Relaxed point defects in GaSbO4 (I41md)

Each is one defect in a periodic cell, named by the atoms that it adds and removes. Nearby atoms may have rearranged, and its site needn't be the most stable one. Unless it was free, the lattice is the bulk crystal's, which may come from another functional.

O in place of one Sb atom (Ga16O65Sb15, charge -3), loosely relaxed in r2SCAN:
96
Lattice="6.5091 -6.5091 6.0911 6.5091 6.5091 6.0911 -6.5091 -6.5091 6.0911" pbc="T T T"
O 1.358 0.167 1.309
O -0.021 -2.046 3.111
O 0.804 -0.488 3.339
Ga 3.355 -0.039 4.501
Sb -0.022 -3.253 4.63
O -2.025 -3.23 4.578
O 1.995 -3.239 4.573
O 4.493 -3.228 4.566
O 1.306 -0.156 4.564
O 4.508 3.249 4.575
O 6.449 -4.518 6.044
O -3.12 -5.235 6.053
O 3.19 -5.246 6.062
O -0.016 -4.544 6.088
Sb 3.236 -3.272 6.126
O 0.011 -1.97 6.101
O 6.515 -1.97 6.102
O 3.265 -1.258 6.09
O 3.228 1.234 6.064
O 6.503 1.967 6.093
Ga 6.475 -6.496 6.16
O 5.208 -6.553 7.504
Sb -3.3 -6.496 7.627
O -1.246 -6.518 7.617
O 1.269 -6.515 7.591
Sb 3.355 -6.519 7.648
Ga 6.498 -3.377 7.623
O 4.513 -3.251 7.59
O -1.969 -3.233 7.614
Ga -0.006 -3.246 7.578
O 1.95 -3.235 7.6
O 1.218 0 7.608
Sb 3.212 -0.002 7.645
O 5.221 0.021 7.602
O 7.73 0.034 7.631
O 4.528 3.257 7.588
Ga 6.506 3.312 7.589
O 0.009 -8.517 9.127
O -3.175 -7.803 9.106
O 3.152 -7.817 9.105
Sb 0.044 -6.512 9.146
O -3.204 -5.24 9.147
O 3.166 -5.218 9.103
O -0.004 -4.507 9.144
O 6.501 -4.457 9.145
Ga -3.278 -3.279 9.096
Ga 3.257 -3.285 9.09
O 6.493 -1.947 9.13
O 3.243 -1.291 9.115
O 9.716 -1.294 9.132
O 3.252 1.295 9.112
O 9.74 1.295 9.134
O 6.472 2.004 9.145
O -0.003 -2.01 9.153
Sb 6.472 0.003 9.173
O -1.238 -6.523 10.64
O 1.293 -6.507 10.65
Ga 3.289 -6.511 10.606
Sb 6.485 -3.314 10.635
O 1.286 0.013 10.64
Ga 3.241 0.003 10.614
O 7.774 0.032 10.638
Ga 9.75 -0.004 10.624
O 1.993 -9.787 10.667
Sb -0.008 -9.741 10.704
Sb -0.004 -3.26 10.71
O 1.987 -3.254 10.664
O 4.466 -3.263 10.671
O 8.52 -3.277 10.658
O 5.205 0.006 10.65
O 5.058 -6.549 10.774
Ga 6.284 -6.498 12.045
Ga 0.014 -6.52 12.145
O 6.504 -2.006 12.127
Ga 6.511 -0.027 12.136
Sb 3.246 -9.768 12.227
O 3.134 -7.785 12.246
O 3.154 -5.233 12.243
O 6.528 -4.56 12.162
Sb 3.241 -3.249 12.223
Sb 9.742 -3.25 12.208
O 0.016 -1.98 12.165
O 3.312 -1.265 12.159
O 9.673 -1.273 12.152
Ga 6.506 -3.275 13.631
O 1.972 -9.819 13.694
O 4.542 -3.278 13.687
O 8.465 -3.298 13.685
O 1.963 -3.208 13.709
Sb 3.221 -6.51 13.755
O 5.218 -6.515 13.755
O 6.488 -4.494 15.235
Ga 3.253 -3.245 15.185
Ga 9.759 -3.232 15.182
Sb 6.506 -6.504 15.283
O 5.209 -6.527 16.731

O in place of one Sb atom (Ga16O65Sb15, charge -2, atomic moments summing to 0.9 μB), loosely relaxed in r2SCAN:
96
Lattice="6.5091 -6.5091 6.0911 6.5091 6.5091 6.0911 -6.5091 -6.5091 6.0911" pbc="T T T"
Ga 0.002 0.002 0.145
O 1.313 0.006 1.455
O 0.006 -2.126 3.045
Ga 3.356 0.001 4.481
O -2.012 -3.254 4.563
O 2.018 -3.258 4.564
Sb 0.003 -3.244 4.566
O 4.509 -3.233 4.568
O 1.108 0.001 4.578
O 4.509 3.24 4.568
O -3.176 -5.24 6.065
O 3.184 -5.24 6.064
O 0.001 -4.526 6.055
Sb -3.232 -3.263 6.114
Sb 3.238 -3.263 6.114
O 0.004 -1.961 6.089
O 3.183 -1.229 6.052
O 3.186 1.232 6.053
Ga 0.001 0.001 6.213
O 5.2 -6.508 7.545
Sb -3.342 -6.507 7.629
O -1.269 -6.508 7.609
O 1.273 -6.507 7.608
Sb 3.345 -6.507 7.629
Ga 0.002 -3.251 7.559
Ga 6.512 -3.312 7.599
O -1.954 -3.239 7.601
O 1.958 -3.242 7.6
O 4.516 -3.22 7.576
Sb 3.259 0.002 7.642
O 5.244 0 7.584
O 7.779 0.003 7.585
O 4.515 3.226 7.575
Ga 6.512 3.315 7.6
O 1.251 0.003 7.682
O 0.004 -8.512 9.135
O -3.23 -7.79 9.138
O 3.231 -7.791 9.136
Sb 0.003 -6.507 9.13
O -3.227 -5.225 9.138
O 3.233 -5.224 9.137
O 0.002 -4.503 9.136
O 6.511 -4.381 9.136
Ga -3.258 -3.266 9.086
Ga 3.261 -3.266 9.085
O 6.512 -1.936 9.121
O 3.255 -1.287 9.109
O 3.258 1.29 9.11
O 6.51 1.938 9.121
O 0.004 -2.004 9.16
Sb 6.511 0.001 9.166
Sb 0.002 0.002 9.275
O 6.504 -6.506 9.804
O -1.253 -6.509 10.636
O 1.259 -6.506 10.636
Ga 3.162 -6.508 10.572
Ga 3.264 0.001 10.617
O 5.222 0 10.641
O 7.8 0.002 10.641
Ga 9.758 0.001 10.617
Sb 0.003 -9.75 10.712
O 2.006 -9.745 10.659
O 5.392 -6.511 10.677
Sb 0.003 -3.264 10.713
O 2.006 -3.272 10.66
Sb 6.512 -3.262 10.657
O 8.527 -3.251 10.654
O 4.497 -3.25 10.655
O 1.306 0.003 10.69
O 3.327 -7.739 12.145
Ga 0.003 -6.507 12.139
O 3.328 -5.277 12.145
O 6.512 -1.981 12.147
Ga 6.51 0.001 12.128
O 0.001 -11.025 12.163
O 0.004 -8.465 12.18
O 0.001 -4.55 12.18
O 6.511 -4.546 12.178
Sb 3.277 -3.243 12.206
Sb 9.747 -3.243 12.205
O 0.004 -1.989 12.164
O 3.33 -1.267 12.156
O 9.691 -1.267 12.156
O 1.998 -9.733 13.666
Sb 3.255 -6.508 13.733
O 1.999 -3.285 13.667
O 4.556 -3.266 13.692
Ga 6.511 -3.257 13.65
O 8.468 -3.268 13.691
O 5.262 -6.508 13.774
O 3.256 -7.796 15.201
O 3.258 -5.219 15.201
Ga 3.251 -3.24 15.177
Ga 9.771 -3.24 15.177
O 6.511 -4.502 15.251
O 5.207 -6.509 16.78

O in place of one Sb atom (Ga16O65Sb15, charge -4, atomic moments summing to 0.9 μB), loosely relaxed in r2SCAN:
96
Lattice="6.5091 -6.5091 6.0911 6.5091 6.5091 6.0911 -6.5091 -6.5091 6.0911" pbc="T T T"
O -0.063 -2.115 3.031
O 0.962 -0.117 3.528
Ga 3.36 -0.002 4.522
O -2.05 -3.244 4.575
Sb -0.032 -3.219 4.551
O 2.003 -3.23 4.565
O 4.494 -3.246 4.564
O 4.497 3.237 4.565
O 1.434 0.067 4.807
O -0.016 -4.524 6.04
O 6.458 -4.53 6.043
Ga 6.462 -6.523 6.145
O -3.129 -5.245 6.062
O 3.169 -5.246 6.056
Sb -3.267 -3.273 6.13
Sb 3.227 -3.27 6.119
O 0.001 -1.971 6.071
O 6.503 -1.979 6.096
O 3.302 -1.265 6.107
O 3.314 1.253 6.116
O 6.504 1.958 6.092
O -5.164 -6.454 7.328
O 5.196 -6.514 7.497
Ga -0.013 -3.246 7.538
Sb -3.345 -6.516 7.64
O -1.257 -6.517 7.617
O 1.263 -6.517 7.585
Sb 3.347 -6.516 7.643
Ga 6.488 -3.378 7.615
O 4.504 -3.272 7.586
O -1.972 -3.232 7.605
O 1.943 -3.228 7.594
O 1.233 -0.005 7.619
O 5.231 -0.013 7.609
O 7.741 -0.012 7.621
O 4.505 3.253 7.583
Ga 6.488 3.315 7.607
Sb 3.228 -0.008 7.657
O -0.003 -8.519 9.13
O -3.171 -7.797 9.133
O 3.149 -7.812 9.103
Sb 0.035 -6.514 9.138
O -3.186 -5.232 9.131
O 3.145 -5.219 9.101
O -0.004 -4.51 9.128
O 6.485 -4.448 9.141
Ga -3.278 -3.284 9.092
Ga 3.25 -3.289 9.088
O -0.015 -2.02 9.14
O 6.49 -1.966 9.131
O 3.25 -1.302 9.122
O 9.725 -1.303 9.128
O 3.253 1.288 9.121
O 9.729 1.287 9.126
O 6.493 1.925 9.134
Sb -0.003 -0.005 9.181
Sb 6.483 -0.021 9.178
O -1.236 -6.514 10.642
O 1.29 -6.517 10.642
Ga 3.295 -6.516 10.605
Sb 6.478 -3.322 10.647
O 1.283 -0.006 10.622
Ga 3.241 -0.004 10.624
O 7.781 -0.011 10.647
Ga 9.745 -0.006 10.62
Sb -0.015 -9.755 10.703
O 1.98 -9.786 10.662
Sb -0.013 -3.275 10.7
O 1.981 -3.253 10.66
O 4.459 -3.278 10.666
O 8.514 -3.29 10.663
O 5.203 -0.015 10.651
O 5.063 -6.501 10.782
Ga 6.322 -6.509 12.034
Ga 0.016 -6.522 12.148
O -0.027 -1.999 12.143
O 6.494 -2 12.128
O 9.681 -1.275 12.149
Ga 6.496 -0.011 12.132
O 3.144 -7.795 12.237
O 3.138 -5.238 12.242
O 6.493 -4.542 12.186
Sb 3.24 -3.254 12.222
Sb 9.736 -3.252 12.212
O 3.347 -1.278 12.156
Ga 6.495 -3.264 13.635
O 1.967 -9.822 13.69
Sb 3.225 -6.519 13.748
O 5.224 -6.52 13.744
O 4.534 -3.28 13.697
O 8.453 -3.291 13.689
O 1.967 -3.21 13.695
O 6.486 -4.501 15.233
Ga 3.237 -3.238 15.183
Ga 9.761 -3.233 15.18
O 5.203 -6.523 16.719

Ga in place of one O atom (Ga17O63Sb16, charge +1), loosely relaxed in r2SCAN:
96
Lattice="6.5091 -6.5091 6.0911 6.5091 6.5091 6.0911 -6.5091 -6.5091 6.0911" pbc="T T T"
O 1.323 0.173 1.529
O -0.035 -2.017 3.076
O 1.319 0.168 4.52
Sb -0.012 -3.26 4.635
O 1.998 -3.255 4.564
O -2.024 -3.228 4.615
O 4.493 -3.241 4.586
Ga 3.261 -0.073 4.575
O 4.577 3.302 4.617
O -3.21 -5.266 6.096
O 3.201 -5.257 6.077
O -0.018 -4.543 6.099
O 6.492 -4.468 6.119
Sb 3.23 -3.275 6.131
O 0.116 -1.961 6.091
O 3.238 -1.277 6.128
Ga 0.043 0.026 6.064
O 3.285 1.24 6.116
Sb 3.265 3.244 6.154
O 5.101 -6.746 7.363
Ga 6.437 -2.989 7.477
Sb -3.231 -6.598 7.6
O -1.262 -6.52 7.6
O 1.198 -6.498 7.626
Sb 3.164 -6.549 7.594
O 1.986 -3.316 7.632
O 4.552 -3.276 7.607
O -1.972 -3.205 7.589
Ga 0.029 -3.244 7.571
O 1.251 0.018 7.641
O 5.248 0.022 7.595
O 7.746 0.057 7.62
O 4.553 3.289 7.603
Ga 6.518 3.289 7.569
Sb 3.251 0.006 7.669
O -0.012 -8.499 9.133
O -3.232 -7.797 9.134
O 3.29 -7.8 9.124
O 3.387 -5.287 9.102
O -3.265 -5.207 9.102
Ga 7.843 -4.945 9.129
O -0.051 -4.488 9.135
Ga 3.266 -3.271 9.098
Ga -3.048 -3.116 9.149
O 0.012 -1.996 9.138
O 6.475 -1.926 9.08
O 3.251 -1.293 9.121
O 9.736 -1.25 9.134
O 3.278 1.298 9.129
O 6.48 2.039 9.143
Ga 3.263 3.245 9.103
Sb 5.946 -6.626 9.198
Sb -0.051 -6.493 9.176
Sb 6.49 0.054 9.163
O -1.316 -6.467 10.65
O 1.251 -6.447 10.617
O 2.02 -3.312 10.638
O 8.625 -3.326 10.641
Ga 3.253 0.007 10.597
O 5.209 0.016 10.641
O 7.778 0.049 10.625
Ga 9.749 0.025 10.615
O 1.287 0.06 10.639
Sb -0.017 -9.763 10.673
O 1.988 -9.784 10.675
Ga 3.147 -6.551 10.654
O 4.47 -3.29 10.661
Sb 6.488 -3.272 10.671
Sb 0.049 -3.229 10.706
O 5.049 -6.74 10.926
O 0.019 -8.388 12.081
Ga -0.006 -6.427 12.137
O 6.526 -1.977 12.129
O 3.252 -1.28 12.13
O 9.59 -1.276 12.131
Ga 6.503 -0.009 12.104
Sb 3.214 -9.8 12.244
O 3.2 -5.273 12.194
O 0.011 -4.505 12.18
O 6.481 -4.547 12.217
Sb 3.244 -3.282 12.221
O 0.122 -1.938 12.166
O 3.047 -7.818 12.269
Ga 6.507 -3.251 13.645
Sb 3.242 -6.49 13.749
O 5.243 -6.541 13.722
O 8.478 -3.258 13.712
O 1.97 -3.228 13.702
O 4.533 -3.228 13.684
O 1.894 -9.911 13.836
O 3.265 -5.207 15.214
O 6.478 -4.493 15.226
Ga 3.252 -3.259 15.184
Sb 6.489 -6.497 15.272
O 5.216 -6.498 16.746
Ga 6.537 -6.467 18.231

Ga in place of one O atom (Ga17O63Sb16, charge +3), loosely relaxed in r2SCAN:
96
Lattice="6.5091 -6.5091 6.0911 6.5091 6.5091 6.0911 -6.5091 -6.5091 6.0911" pbc="T T T"
O 1.215 0.142 1.397
O 0.028 -1.952 3.003
O 3.199 -1.303 3.046
O -1.952 -3.226 4.511
O 1.275 0.025 4.544
Ga 3.239 0.004 4.532
O 4.471 -3.277 4.582
Sb 0.041 -3.198 4.596
O 2.008 -3.226 4.568
O 4.508 3.23 4.562
Ga 6.132 6.098 6.026
O 3.222 -5.26 6.1
O -3.31 -5.227 6.092
O -0.026 -4.497 6.071
Sb 3.225 -3.253 6.131
Sb -3.075 -3.108 6.09
O -0.057 -1.934 6.082
O 6.461 -1.941 6.097
O 3.26 -1.252 6.102
O 3.238 1.239 6.096
Sb 3.259 3.237 6.13
O -1.244 -6.513 7.614
O 1.22 -6.536 7.611
O 5.236 -6.431 7.601
O 4.554 -3.307 7.575
O -1.967 -3.235 7.644
Ga 0.03 -3.222 7.566
O 1.968 -3.231 7.607
O 1.233 -0.022 7.627
O 7.738 -0.008 7.627
O 4.547 3.219 7.602
Ga 6.511 3.17 7.584
Sb -3.197 -6.572 7.677
Sb 3.195 -6.507 7.655
Ga 6.419 -2.977 7.684
Sb 3.236 -0.001 7.654
O 5.243 -0.003 7.651
O 3.255 -7.793 9.121
O -3.303 -5.232 9.088
O 3.224 -5.212 9.107
O 0.002 -4.526 9.088
O 6.527 -4.437 9.106
Ga -3.274 -3.279 9.107
Ga 3.244 -3.267 9.099
O 3.219 -1.305 9.125
O 9.689 -1.315 9.091
O 9.731 1.289 9.143
Ga 3.245 3.246 9.067
O -0.001 -8.534 9.163
Sb 0.002 -6.533 9.183
Sb 6.497 -6.454 9.178
O 0.019 -1.989 9.197
O 6.518 -1.938 9.219
Sb 6.506 0.06 9.193
O 3.187 1.265 9.151
O 6.531 2.038 9.156
O -1.306 -6.507 10.626
O 1.276 -6.519 10.65
Ga 3.239 -6.465 10.593
O 5.206 -6.461 10.627
Ga 3.318 -0.063 10.586
Ga 9.683 -0.009 10.609
Sb -0.061 -9.754 10.699
O 2.068 -9.813 10.72
Sb 0.004 -3.368 10.664
O 1.999 -3.273 10.664
Sb 6.505 -3.252 10.737
O 8.513 -3.252 10.662
O 4.499 -3.248 10.658
O 5.22 0.046 10.66
O 7.774 0.023 10.667
O 1.197 0.097 10.806
Ga -0.024 -6.503 12.141
Ga 6.483 -6.486 12.135
Ga 6.505 0.025 12.138
Ga 1.271 -11.421 12.19
O 3.251 -7.698 12.183
O 3.248 -5.254 12.187
O -0.009 -4.597 12.168
O 6.503 -4.545 12.183
Sb 3.251 -3.267 12.219
O 0.017 -2.131 12.169
O 6.496 -1.956 12.179
O 3.235 -1.239 12.175
O 9.85 -1.249 12.182
O 1.892 -9.922 13.493
O 5.235 -6.514 13.723
O 1.963 -3.26 13.684
Ga 6.507 -3.251 13.658
O 4.533 -3.23 13.696
O 8.476 -3.231 13.682
Sb 3.233 -6.471 13.758
O 6.523 -4.511 15.209
Ga 3.239 -3.271 15.169
Sb 6.494 -6.491 15.252
O 5.156 -6.457 16.708

Ga in place of one O atom (Ga17O63Sb16, charge +5), loosely relaxed in r2SCAN:
96
Lattice="6.5091 -6.5091 6.0911 6.5091 6.5091 6.0911 -6.5091 -6.5091 6.0911" pbc="T T T"
O 1.259 0.079 1.525
O -0.039 -1.957 3.011
O 2.021 -3.208 4.518
O 1.289 0.021 4.537
Ga 3.247 0.028 4.508
O -2.027 -3.241 4.575
Sb -0.041 -3.189 4.594
O 4.487 3.231 4.578
O 4.669 -3.523 4.765
O -3.254 -5.258 6.106
O 3.15 -5.241 6.104
Ga 4.995 -5.027 6.103
O 0.051 -4.47 6.069
Sb -3.232 -3.262 6.143
Sb 3.07 -3.113 6.134
O 0.053 -1.923 6.082
O 3.302 -1.218 6.092
O 3.243 1.238 6.09
Sb 3.23 3.229 6.125
O 6.437 4.394 6.109
O 4.687 -3.544 7.344
O 5.257 -6.358 7.496
O 1.208 -6.482 7.605
O -1.245 -6.445 7.592
O -1.98 -3.236 7.622
Ga -0.058 -3.181 7.565
O 1.27 0.017 7.639
O 5.274 -0.011 7.595
O 7.76 -0.037 7.64
O 4.529 3.226 7.585
Ga 6.48 3.154 7.59
Sb 3.142 -6.605 7.707
Sb -3.205 -6.514 7.662
O 1.965 -3.202 7.679
Ga 6.609 -3.011 7.726
Sb 3.271 0.031 7.665
O -0.06 -8.415 8.981
O -3.217 -7.825 9.128
O -3.234 -5.23 9.123
O 3.24 -5.245 9.105
O -0.001 -4.459 9.097
O 6.492 -4.449 9.115
Ga -3.255 -3.28 9.112
O 3.342 -1.325 9.084
O 3.28 1.282 9.14
Ga 3.285 3.212 9.069
O 3.279 -7.84 9.161
Sb 6.497 -6.459 9.188
Sb -0.035 -6.42 9.158
Ga 3.2 -3.286 9.172
O -0.051 -1.932 9.222
O 6.444 -1.941 9.204
Sb 6.478 0.057 9.17
O 9.791 1.255 9.186
O 6.505 2.037 9.161
Sb 0.082 -9.49 10.513
O -1.277 -6.568 10.649
O 1.27 -6.601 10.611
Ga 3.261 -6.516 10.644
O 5.215 -6.484 10.644
Ga 9.584 -0.104 10.588
Ga 3.341 -0.007 10.614
O 1.372 0.057 10.628
O 1.979 -9.825 10.688
Sb -0.038 -3.316 10.679
O 4.476 -3.278 10.663
O 1.963 -3.249 10.679
Sb 6.488 -3.25 10.72
O 8.494 -3.232 10.656
O 7.735 0.012 10.651
O 5.226 0.053 10.659
Ga 0.024 -6.473 12.137
Ga 6.523 -6.482 12.14
O 0.002 -4.585 12.149
Ga 0.45 -0.443 12.134
Ga 6.477 0.041 12.132
O 0.042 -8.55 12.183
O 3.247 -7.774 12.207
O 3.225 -5.279 12.193
O 6.51 -4.547 12.165
Sb 3.235 -3.278 12.224
O 6.469 -1.95 12.159
O 3.168 -1.253 12.194
O 9.768 -1.237 12.18
Ga 6.494 -3.258 13.592
O 1.941 -9.829 13.672
O 1.931 -3.284 13.681
O 4.522 -3.288 13.693
O 8.465 -3.229 13.698
Sb 3.268 -6.51 13.755
O 5.276 -6.469 13.754
Ga 3.202 -3.291 15.121
O 3.293 -7.814 15.228
Sb 6.547 -6.441 15.269
O 6.526 -4.435 15.259
O 5.391 -6.314 16.984

Ga in place of one O atom (Ga17O63Sb16, charge +2, atomic moments summing to 0.9 μB), loosely relaxed in r2SCAN:
96
Lattice="6.5091 -6.5091 6.0911 6.5091 6.5091 6.0911 -6.5091 -6.5091 6.0911" pbc="T T T"
O 1.277 0.179 1.599
O 3.238 -1.292 3.046
O -0.012 -2.064 3.068
O 1.266 0.157 4.456
Sb -0.01 -3.303 4.641
O 1.993 -3.278 4.566
O -2.018 -3.244 4.606
O 4.492 -3.232 4.584
Ga 3.287 -0.083 4.565
O 4.561 3.297 4.622
O -3.254 -5.27 6.115
O 3.223 -5.264 6.092
O -0.023 -4.557 6.115
O 6.501 -4.467 6.116
Sb 3.228 -3.277 6.126
O 0.086 -1.962 6.065
O 3.207 -1.273 6.112
O 3.241 1.23 6.088
Sb 3.25 3.24 6.15
O 5.171 -6.634 7.465
Ga 6.417 -3.001 7.466
Sb -3.224 -6.6 7.611
O -1.262 -6.53 7.609
O 1.212 -6.504 7.625
Sb 3.185 -6.536 7.623
O 1.975 -3.304 7.619
O 4.539 -3.263 7.604
O -1.963 -3.211 7.575
Ga 0.033 -3.239 7.574
O 1.239 0.014 7.635
O 5.242 -0.003 7.594
O 7.74 0.029 7.623
Ga 6.506 3.245 7.56
O 4.545 3.267 7.596
Sb 3.24 0.001 7.663
O -0.005 -8.499 9.132
O 3.298 -7.803 9.126
O 3.349 -5.262 9.109
O -3.243 -5.206 9.106
Ga 7.915 -4.808 9.134
O -0.055 -4.484 9.141
Ga 3.244 -3.267 9.093
Ga -3.001 -3.075 9.135
O -0.008 -1.993 9.141
O 6.468 -1.967 9.095
O 3.234 -1.294 9.118
O 9.74 -1.236 9.135
O 3.273 1.292 9.123
O 6.471 2.011 9.143
Ga 3.259 3.243 9.096
Sb 6.146 -6.686 9.201
Sb -0.031 -6.49 9.175
Sb 6.482 0.03 9.17
O -1.305 -6.485 10.645
O 1.262 -6.453 10.623
Ga 3.169 -6.534 10.633
O 2.01 -3.299 10.646
O 8.589 -3.332 10.609
Ga 3.244 0.003 10.596
O 7.775 0.027 10.63
Ga 9.746 0.033 10.623
O 1.279 0.057 10.641
Sb -0.015 -9.76 10.667
O 1.992 -9.784 10.672
O 4.456 -3.268 10.664
Sb 6.443 -3.258 10.696
Sb 0.042 -3.224 10.709
O 5.203 -0.007 10.651
O 5.109 -6.635 10.832
O 0.031 -8.395 12.083
Ga -0.002 -6.439 12.134
O 6.528 -1.976 12.143
O 3.211 -1.275 12.147
Ga 6.506 -0.012 12.117
Sb 3.221 -9.793 12.232
O 3.109 -7.804 12.246
Ga 6.53 -6.487 12.174
O 3.218 -5.272 12.185
O 0 -4.516 12.169
O 6.489 -4.546 12.208
Sb 3.227 -3.281 12.229
O 0.092 -1.936 12.183
O 9.658 -1.269 12.154
Sb 3.235 -6.482 13.745
O 5.238 -6.538 13.716
O 1.957 -3.255 13.705
O 8.471 -3.26 13.704
O 4.526 -3.218 13.681
Ga 6.502 -3.248 13.657
O 1.907 -9.883 13.837
O 3.265 -5.208 15.216
O 6.473 -4.495 15.224
Ga 3.25 -3.269 15.184
Sb 6.484 -6.494 15.272
O 5.212 -6.496 16.75
Ga 6.527 -6.461 18.219

Ga in place of one O atom (Ga17O63Sb16, charge +4, atomic moments summing to 0.7 μB), loosely relaxed in r2SCAN:
96
Lattice="6.5091 -6.5091 6.0911 6.5091 6.5091 6.0911 -6.5091 -6.5091 6.0911" pbc="T T T"
O 1.262 0.074 1.525
O -0.05 -1.956 3.006
O 1.972 -3.207 4.511
O 1.288 0.026 4.536
Ga 3.252 0.037 4.507
O -2.023 -3.242 4.572
Sb -0.048 -3.197 4.596
O 4.491 3.221 4.578
O 4.51 -3.41 4.688
O -3.254 -5.263 6.105
O 3.216 -5.236 6.097
Ga 5.106 -4.941 6.071
O 0.046 -4.484 6.073
Sb -3.231 -3.262 6.14
Sb 3.042 -3.109 6.117
O 0.045 -1.931 6.083
O 3.274 -1.204 6.093
O 3.235 1.245 6.095
Sb 3.238 3.235 6.13
O 6.44 4.391 6.092
O 4.633 -3.47 7.369
O 5.273 -6.349 7.485
O -1.235 -6.49 7.603
O 1.224 -6.508 7.613
O -1.98 -3.245 7.616
Ga -0.051 -3.206 7.569
O 1.264 -0.002 7.636
O 5.27 -0.006 7.612
O 7.758 -0.037 7.647
O 4.532 3.226 7.591
Ga 6.49 3.167 7.587
Sb 3.169 -6.585 7.69
Sb -3.204 -6.513 7.662
O 1.952 -3.211 7.672
Ga 6.594 -3.005 7.708
Sb 3.266 0.036 7.669
O -0.037 -8.48 9.088
O -3.228 -7.812 9.131
O 3.304 -7.823 9.145
O -3.244 -5.223 9.116
O 3.264 -5.235 9.095
O 0 -4.495 9.095
O 6.483 -4.442 9.114
Ga -3.255 -3.276 9.107
Ga 3.233 -3.284 9.141
O 3.336 -1.322 9.089
O 3.266 1.284 9.146
Ga 3.272 3.228 9.074
Sb -0.022 -6.478 9.172
Sb 6.501 -6.457 9.185
O -0.052 -1.966 9.211
O 6.454 -1.942 9.215
Sb 6.486 0.057 9.186
O 6.498 2.036 9.159
Sb 0.069 -9.634 10.607
O 1.284 -6.556 10.623
Ga 3.257 -6.51 10.63
O 5.217 -6.476 10.64
Ga 9.643 -0.085 10.588
Ga 3.328 -0.011 10.613
O 1.344 0.054 10.625
O 2.013 -9.793 10.677
O -1.282 -6.531 10.652
Sb -0.027 -3.346 10.676
O 1.975 -3.256 10.67
O 4.484 -3.272 10.667
Sb 6.494 -3.249 10.735
O 8.501 -3.233 10.658
O 5.227 0.047 10.667
O 7.764 0.018 10.653
Ga 0.016 -6.491 12.139
Ga 6.522 -6.485 12.136
Ga 0.391 -0.417 12.133
Ga 6.495 0.034 12.135
O 0.023 -8.499 12.188
O 3.248 -7.771 12.198
O 3.233 -5.277 12.192
O 0.014 -4.591 12.165
O 6.515 -4.545 12.179
Sb 3.234 -3.278 12.228
O 6.483 -1.95 12.172
O 3.162 -1.252 12.19
O 9.779 -1.241 12.179
Ga 6.496 -3.247 13.627
O 1.941 -9.819 13.669
Sb 3.261 -6.515 13.748
O 5.269 -6.497 13.732
O 1.944 -3.275 13.695
O 4.529 -3.265 13.689
O 8.467 -3.223 13.7
Ga 3.24 -3.28 15.149
O 3.3 -7.817 15.221
O 6.495 -4.481 15.234
Sb 6.525 -6.477 15.258
O 3.29 -5.253 15.256
O 5.322 -6.358 16.93

Ga in place of one Sb atom (Ga17O64Sb15, charge -2), loosely relaxed in r2SCAN:
96
Lattice="6.5091 -6.5091 6.0911 6.5091 6.5091 6.0911 -6.5091 -6.5091 6.0911" pbc="T T T"
Ga 0.002 0.002 0.032
O 1.255 0.001 1.531
O 0.001 -2.016 3.052
Ga 3.183 0.001 4.519
O -2.015 -3.255 4.576
O 2.019 -3.254 4.576
O 4.509 -3.257 4.578
Sb 0.002 -3.208 4.584
O 1.294 0.002 4.551
O 4.509 3.26 4.578
Ga 0.002 0.001 5.954
O -3.234 -5.255 6.092
O 3.237 -5.255 6.091
O 0.002 -4.528 6.054
Sb -3.247 -3.256 6.134
Sb 3.253 -3.256 6.133
O 0.002 -1.97 6.093
O 6.511 -1.97 6.098
O 3.273 -1.253 6.109
O 3.275 1.256 6.109
O 6.512 1.973 6.098
O -1.257 -6.508 7.617
O 1.261 -6.508 7.617
O 5.257 -6.507 7.621
Ga 0.002 -3.254 7.559
O 4.536 -3.255 7.601
Ga 6.512 -3.3 7.602
O -1.96 -3.244 7.604
O 1.965 -3.245 7.603
O 1.248 0.002 7.622
O 5.258 0.001 7.622
O 7.765 0.001 7.622
O 4.536 3.258 7.601
Ga 6.512 3.305 7.603
Sb -3.311 -6.508 7.664
Sb 3.315 -6.508 7.664
Sb 3.248 0.001 7.655
O 0.002 -8.518 9.143
O -3.211 -7.803 9.124
O 3.216 -7.803 9.124
O -3.211 -5.212 9.124
O 3.215 -5.212 9.125
O 0.002 -4.497 9.144
O 6.511 -4.491 9.142
Ga -3.254 -3.264 9.094
Ga 3.257 -3.264 9.093
O 6.511 -1.987 9.145
O 3.254 -1.289 9.126
O 3.254 1.291 9.126
O 6.512 1.99 9.146
Sb 0.001 -6.507 9.175
Ga 6.51 -6.506 9.191
O 0.003 -2.008 9.151
Sb 0.003 0.002 9.185
Sb 6.512 0.002 9.182
O -1.295 -6.507 10.648
O 1.298 -6.508 10.647
Ga 3.33 -6.508 10.611
O 5.218 -6.506 10.642
Ga 3.253 0.001 10.619
O 5.219 0.002 10.648
O 7.804 0.001 10.649
Ga 9.77 0.001 10.619
Sb 0.003 -9.757 10.712
O 2.005 -9.765 10.669
Sb 0.003 -3.258 10.713
O 4.494 -3.252 10.667
Sb 6.511 -3.299 10.675
O 8.528 -3.253 10.667
O 2.005 -3.25 10.669
O 1.287 0.002 10.659
Ga 0.002 -6.507 12.133
O 6.511 -1.979 12.145
Ga 6.511 0.001 12.141
O 0.003 -11.044 12.168
O 3.24 -7.763 12.2
O 3.238 -5.253 12.2
O 6.511 -4.536 12.184
Sb 3.262 -3.251 12.225
Sb 9.762 -3.251 12.225
O 0.002 -1.97 12.169
O 3.276 -1.252 12.183
O 9.747 -1.252 12.183
Ga 6.511 -3.252 13.65
O 1.978 -9.764 13.692
Sb 3.266 -6.508 13.747
O 5.266 -6.508 13.714
O 4.549 -3.262 13.695
O 8.474 -3.261 13.694
O 1.978 -3.25 13.692
O 3.259 -7.798 15.218
O 3.259 -5.218 15.218
O 6.512 -4.498 15.242
Ga 3.256 -3.243 15.185
Ga 9.767 -3.243 15.184
O 5.227 -6.508 16.75
